Relaxed structures: R-3m MgB9N(0001) on Fm-3m RbF(100)

3 cells of MgB9N(0001) on 5 of RbF(100), with [1-210] along [001]; the film is strained by +2.1% and −1.8% in the plane and +0.1% along its normal. The learned potential PET-MAD placed the film on the substrate, for up to three pairs of terminations. DFT then relaxed up to 6 Å on each side of the interface, with the rest of the substrate held and the rest of the film rigid, and the same atoms of each slab alone.

The interface (162 B, 35 F, 18 Mg, 18 N and 35 Rb atoms), relaxed in r2SCAN+rVV10:
268
Lattice="3.9514 3.9514 0 -11.8542 7.9028 0 0 0 51.84" pbc="T T F"
Rb 0 0.001 6.802
Rb -3.951 3.952 6.802
Rb 0 3.952 6.802
Rb -7.903 7.904 6.802
Rb -3.951 7.904 6.802
F -1.976 1.975 6.855
F 1.975 1.975 6.855
F -5.927 5.926 6.855
F -1.976 5.926 6.855
F -5.927 9.878 6.855
F 0.001 0.005 9.577
Rb -1.966 1.984 9.607
Rb 1.985 1.984 9.607
F -3.951 3.956 9.577
F 0.001 3.956 9.577
Rb -5.917 5.936 9.607
Rb -1.966 5.936 9.607
F -7.902 7.907 9.577
F -3.951 7.907 9.577
Rb -5.917 9.887 9.607
Rb 0 0 12.402
F -1.976 1.976 12.402
F 1.976 1.976 12.402
Rb -3.951 3.951 12.402
Rb 0 3.951 12.402
F -5.927 5.927 12.402
F -1.976 5.927 12.402
Rb -7.903 7.903 12.402
Rb -3.951 7.903 12.402
F -5.927 9.879 12.402
F 0 0 15.196
Rb -1.976 1.976 15.196
Rb 1.976 1.976 15.196
F -3.951 3.951 15.196
F 0 3.951 15.196
Rb -5.927 5.927 15.196
Rb -1.976 5.927 15.196
F -7.903 7.903 15.196
F -3.951 7.903 15.196
Rb -5.927 9.879 15.196
Rb 0 0 17.99
F -1.976 1.976 17.99
F 1.976 1.976 17.99
Rb -3.951 3.951 17.99
Rb 0 3.951 17.99
F -5.927 5.927 17.99
F -1.976 5.927 17.99
Rb -7.903 7.903 17.99
Rb -3.951 7.903 17.99
F -5.927 9.879 17.99
Rb -1.927 2.066 20.728
Rb -1.999 5.94 20.694
Rb -9.838 9.861 20.717
F -0.038 0.064 20.76
F -3.963 3.946 20.782
F 0.063 4.033 20.785
Rb -6.033 5.82 20.819
F -4.129 7.874 20.809
F -7.937 7.769 20.895
Rb -6.072 9.862 20.944
F 1.885 2.09 23.27
F -1.93 5.792 23.254
Rb -0.195 0.266 23.625
Rb -4.106 7.372 23.63
Rb -3.9 3.872 23.692
Rb 0.253 4.236 23.695
Rb -8.314 7.783 24.112
F -6.214 5.242 24.307
F -6.693 10.013 24.377
F -1.613 2.604 24.711
Mg -6.282 5.076 26.333
B -0.906 6.195 26.367
Mg -6.756 9.966 26.381
B 0.477 0.851 26.526
Mg -0.925 2.747 26.5
B -4.485 7.046 26.632
B -6.01 7.537 26.607
B -4.817 8.614 26.602
B 1.496 2.047 26.686
B -9.889 8.342 26.742
B -3.927 3.378 26.826
B 0.411 5.564 26.84
B -0.668 0.493 27.738
B 2.059 3.195 27.733
B -8.434 5.86 27.736
B -3.589 6.205 27.719
B -7.199 7.122 27.736
B -3.158 4.493 27.765
B 1.576 4.908 27.797
B -1.885 5.758 27.773
B -8.887 7.563 27.765
N -0.719 3.263 28.521
N -5.966 4.611 28.461
N -7.282 9.889 28.471
B -1.171 1.853 28.848
B 0.696 3.705 28.818
B -1.743 4.308 28.817
B -4.546 5.037 28.783
B -6.998 5.658 28.798
B -2.445 7.136 28.783
B -7.719 8.472 28.797
B -5.864 10.318 28.819
B -8.341 10.9 28.777
B 0.006 0.678 29.43
B 1.886 2.543 29.435
B -4.082 6.684 29.414
B -6.55 7.292 29.428
B -9.359 8.005 29.447
B -4.68 9.151 29.428
B -3.377 3.869 29.464
B 1.162 5.356 29.486
B -1.297 5.958 29.454
N 0.129 6.395 29.8
N -5.118 7.723 29.76
N -10.422 9.03 29.769
B -1.338 1.199 30.494
B 3.065 3.45 30.46
B 1.356 3.899 30.483
B -2.207 4.787 30.477
B -3.911 5.234 30.468
B -7.458 6.109 30.461
B -2.65 6.496 30.468
B -9.17 6.554 30.477
B -7.909 7.818 30.471
B -0.986 2.319 31.721
B 0.263 3.563 31.726
B -1.416 3.992 31.726
B -5.006 4.881 31.726
B -6.684 5.309 31.726
B -2.303 7.588 31.721
B -7.572 8.905 31.721
B -6.323 10.149 31.726
B -8.001 10.578 31.726
Mg 0.151 6.373 31.867
Mg -5.118 7.69 31.867
Mg -10.387 9.007 31.867
Mg 2.367 4.163 33.028
Mg -2.901 5.48 33.028
Mg -8.17 6.797 33.028
B -0.016 2.594 33.17
B -1.694 3.023 33.168
B -5.284 3.911 33.17
B -0.444 4.266 33.171
B -5.712 5.583 33.171
B -3.012 8.292 33.168
B -6.601 9.18 33.17
B -8.28 9.609 33.168
B -7.029 10.852 33.171
B 0.765 1.81 34.43
B -2.795 2.683 34.421
B -4.503 3.127 34.43
B -0.104 5.369 34.423
B -5.373 6.686 34.423
B -10.642 8.003 34.423
B -4.112 7.951 34.421
B -5.821 8.396 34.43
B -9.38 9.268 34.421
N 2.38 4.15 35.114
N -2.888 5.467 35.114
N -8.157 6.784 35.114
B -0.146 0.637 35.453
B 1.938 2.728 35.452
B -3.331 4.045 35.452
B 1.34 5.187 35.459
B -1.464 5.905 35.453
B -3.928 6.504 35.459
B -6.732 7.222 35.453
B -9.197 7.821 35.459
B -4.648 9.314 35.452
B 0.302 2.277 36.095
B -2.162 2.876 36.099
B -4.966 3.594 36.095
B -0.297 4.736 36.1
B -5.565 6.053 36.1
B -10.834 7.37 36.1
B -3.48 8.144 36.099
B -6.284 8.863 36.095
B -8.748 9.461 36.099
N -0.738 3.314 36.439
N -6.006 4.631 36.439
N -7.324 9.9 36.439
B 0.485 0.831 37.131
B 1.747 2.094 37.129
B -3.522 3.411 37.129
B 0.877 5.654 37.123
B -0.832 6.099 37.131
B -4.392 6.971 37.123
B -6.101 7.417 37.131
B -9.66 8.288 37.123
B -4.839 8.68 37.129
B -0.615 0.49 38.384
B 2.087 3.197 38.379
B -3.182 4.514 38.379
B 1.658 4.87 38.384
B -8.45 5.831 38.379
B -1.932 5.759 38.384
B -3.611 6.188 38.384
B -7.201 7.076 38.384
B -8.88 7.505 38.384
Mg -0.727 3.299 38.525
Mg -5.996 4.616 38.525
Mg -7.313 9.885 38.525
Mg 0.172 6.358 39.686
Mg -5.097 7.675 39.686
Mg -10.365 8.993 39.686
B -1.322 1.193 39.829
B 3.058 3.472 39.828
B 1.379 3.902 39.826
B -2.211 4.789 39.828
B -3.89 5.219 39.826
B -7.48 6.107 39.828
B -9.158 6.536 39.826
B -2.639 6.461 39.829
B -7.907 7.778 39.829
B -0.974 2.295 41.066
B 0.285 3.552 41.076
B -1.422 3.999 41.085
B -4.983 4.87 41.076
B -6.69 5.316 41.085
B -2.291 7.564 41.066
B -7.56 8.881 41.066
B -6.3 10.138 41.076
B -8.007 10.585 41.085
N 0.192 6.328 41.777
N -5.077 7.645 41.777
N -10.346 8.962 41.777
B 0.472 2.103 42.121
B -2.336 2.82 42.12
B -4.796 3.42 42.121
B -0.246 4.904 42.132
B -5.515 6.221 42.132
B -10.783 7.538 42.132
B -3.653 8.089 42.12
B -6.114 8.689 42.121
B -8.922 9.406 42.12
B -1.167 1.652 42.715
B -2.484 6.921 42.715
B -7.753 8.238 42.715
B 0.919 3.736 42.752
B -1.877 4.448 42.752
B -4.35 5.054 42.752
B -7.146 5.765 42.752
B -5.667 10.322 42.752
B -8.463 11.034 42.752
N 2.348 4.176 43.019
N -2.92 5.494 43.019
N -8.189 6.811 43.019
B 0.003 2.569 43.817
B -1.689 3.013 43.829
B -5.265 3.886 43.817
B -0.438 4.249 43.83
B -5.706 5.566 43.83
B -3.006 8.282 43.829
B -6.582 9.155 43.817
B -8.274 9.599 43.829
B -7.023 10.835 43.83
B 0.853 1.694 44.948
B -4.415 3.012 44.948
B -5.733 8.28 44.948
B -2.882 2.614 44.95
Mg 2.544 4.588 45.038
B -0.057 5.411 44.982
Mg -2.725 5.905 45.038
B -5.326 6.728 44.982
Mg -7.993 7.222 45.038
B -4.199 7.883 44.95
B -10.594 8.045 44.982
B -9.468 9.2 44.95

The strained slab of R-3m MgB9N(0001) alone (162 B, 18 Mg and 18 N atoms), relaxed in r2SCAN+rVV10:
198
Lattice="3.9514 3.9514 0 -11.8542 7.9028 0 0 0 32" pbc="T T F"
B -6.307 7.462 6.585
Mg -0.902 2.817 6.715
B -3.666 3.402 6.685
Mg -5.631 4.669 6.737
Mg -7.869 10.194 6.677
B 0.392 0.811 6.777
B 1.505 2.007 6.787
B -9.887 8.36 6.775
B 0.725 5.858 6.905
B -0.902 6.293 6.893
B -5.402 8.653 6.991
B -4.927 6.941 7.054
B -2.09 5.766 7.939
B -9.031 7.527 7.929
B 1.895 3.18 7.956
B 3.175 4.427 7.965
B -3.332 4.503 7.965
B 1.462 4.875 7.989
B -8.597 5.803 7.971
B -3.816 6.217 8.015
B -7.321 7.07 7.995
N -0.865 3.263 8.739
N -6.12 4.582 8.747
N -7.446 9.86 8.718
B 0.556 3.706 9.037
B -1.893 4.31 9.014
B -7.165 5.617 9.031
B -2.62 7.122 9.037
B -7.876 8.434 9.016
B -6.02 10.293 9.007
B -8.496 10.895 9.038
B -1.301 1.84 9.059
B -4.698 5.022 9.071
B -9.512 7.981 9.64
B -0.131 0.666 9.662
B 1.729 2.538 9.657
B -3.521 3.859 9.664
B 1.009 5.337 9.675
B -1.445 5.942 9.654
B -4.249 6.666 9.699
B -6.717 7.26 9.672
B -4.844 9.124 9.678
N -0.025 6.391 9.997
N -5.29 7.7 10.017
N -10.556 9.009 9.992
B -1.492 1.198 10.71
B 2.907 3.444 10.695
B 1.202 3.89 10.706
B -2.348 4.766 10.689
B -4.052 5.215 10.716
B -7.626 6.085 10.697
B -9.331 6.531 10.693
B -2.796 6.47 10.708
B -8.072 7.792 10.693
B -1.139 2.302 11.947
B -2.456 7.571 11.947
B -7.725 8.888 11.947
B 0.11 3.547 11.951
B -1.569 3.976 11.952
B -5.159 4.864 11.951
B -6.837 5.293 11.952
B -6.476 10.133 11.951
B -8.154 10.561 11.952
Mg -0.002 6.356 12.092
Mg -5.271 7.673 12.092
Mg -10.539 8.99 12.092
Mg 2.214 4.146 13.254
Mg -3.054 5.464 13.254
Mg -8.323 6.781 13.254
B -0.169 2.578 13.396
B -1.847 3.007 13.393
B -5.437 3.895 13.396
B -0.597 4.249 13.396
B -5.865 5.566 13.396
B -3.164 8.275 13.393
B -6.754 9.163 13.396
B -8.433 9.593 13.393
B -7.182 10.835 13.396
B -2.947 2.666 14.647
B -0.257 5.352 14.648
B -5.526 6.669 14.648
B -4.265 7.934 14.647
B -10.794 7.986 14.648
B -9.533 9.252 14.647
B 0.612 1.794 14.655
B -4.656 3.111 14.655
B -5.973 8.379 14.655
N 2.227 4.133 15.34
N -3.041 5.451 15.34
N -8.31 6.768 15.34
B -0.299 0.62 15.679
B 1.785 2.712 15.677
B -3.484 4.029 15.677
B 1.187 5.17 15.684
B -1.616 5.889 15.679
B -4.081 6.487 15.684
B -6.885 7.206 15.679
B -9.35 7.804 15.684
B -4.801 9.297 15.677
B 0.149 2.26 16.32
B -2.315 2.859 16.324
B -5.119 3.578 16.32
B -0.449 4.719 16.326
B -5.718 6.036 16.326
B -10.986 7.353 16.326
B -3.632 8.128 16.324
B -6.437 8.846 16.32
B -8.901 9.445 16.324
N -0.891 3.297 16.664
N -6.159 4.614 16.664
N -7.477 9.883 16.664
B 0.724 5.637 17.349
B -4.544 6.955 17.349
B -9.813 8.272 17.349
B 0.332 0.814 17.357
B 1.594 2.077 17.355
B -3.674 3.394 17.355
B -0.985 6.083 17.357
B -6.253 7.4 17.357
B -4.992 8.663 17.355
B 1.934 3.18 18.605
B 3.183 4.425 18.609
B -3.334 4.498 18.605
B 1.505 4.854 18.61
B -2.085 5.742 18.609
B -8.603 5.815 18.605
B -3.764 6.171 18.61
B -7.354 7.059 18.609
B -9.032 7.488 18.61
Mg -0.88 3.283 18.75
Mg -6.149 4.6 18.75
Mg -7.466 9.868 18.75
Mg 0.019 6.342 19.912
Mg -5.249 7.659 19.912
Mg -10.518 8.976 19.912
B -1.475 1.176 20.054
B 2.905 3.456 20.054
B 1.226 3.885 20.051
B -2.364 4.773 20.054
B -4.043 5.202 20.051
B -7.633 6.09 20.054
B -2.792 6.444 20.054
B -9.311 6.519 20.051
B -8.06 7.762 20.054
B -1.127 2.279 21.291
B 0.133 3.536 21.302
B -1.575 3.983 21.31
B -5.136 4.853 21.302
B -6.843 5.3 21.31
B -2.444 7.547 21.291
B -7.713 8.864 21.291
B -6.453 10.122 21.302
B -8.16 10.568 21.31
N 0.039 6.311 22.002
N -5.23 7.628 22.002
N -10.499 8.945 22.002
B 0.319 2.087 22.346
B -2.489 2.804 22.346
B -4.949 3.404 22.346
B -3.806 8.072 22.346
B -6.266 8.672 22.346
B -9.075 9.389 22.346
B -0.399 4.887 22.357
B -5.668 6.204 22.357
B -10.936 7.521 22.357
B -1.32 1.636 22.94
B -2.637 6.904 22.94
B -7.906 8.221 22.94
B 0.766 3.72 22.978
B -2.03 4.431 22.977
B -4.502 5.037 22.978
B -7.299 5.748 22.977
B -5.82 10.306 22.978
B -8.616 11.017 22.977
N 2.195 4.16 23.244
N -3.073 5.477 23.244
N -8.342 6.794 23.244
B -0.149 2.553 24.042
B -5.418 3.87 24.042
B -6.735 9.138 24.042
B -1.842 2.996 24.055
B -0.59 4.233 24.055
B -5.859 5.55 24.055
B -3.159 8.265 24.055
B -8.427 9.582 24.055
B -7.176 10.818 24.055
B 0.7 1.678 25.174
B -3.035 2.598 25.176
B -0.21 5.395 25.207
B -5.479 6.712 25.207
B -0.617 6.947 25.174
B -4.352 7.866 25.176
B -10.747 8.029 25.207
B -5.886 8.264 25.174
B -9.621 9.183 25.176
Mg 2.391 4.571 25.263
Mg -2.878 5.889 25.263
Mg -8.146 7.206 25.263
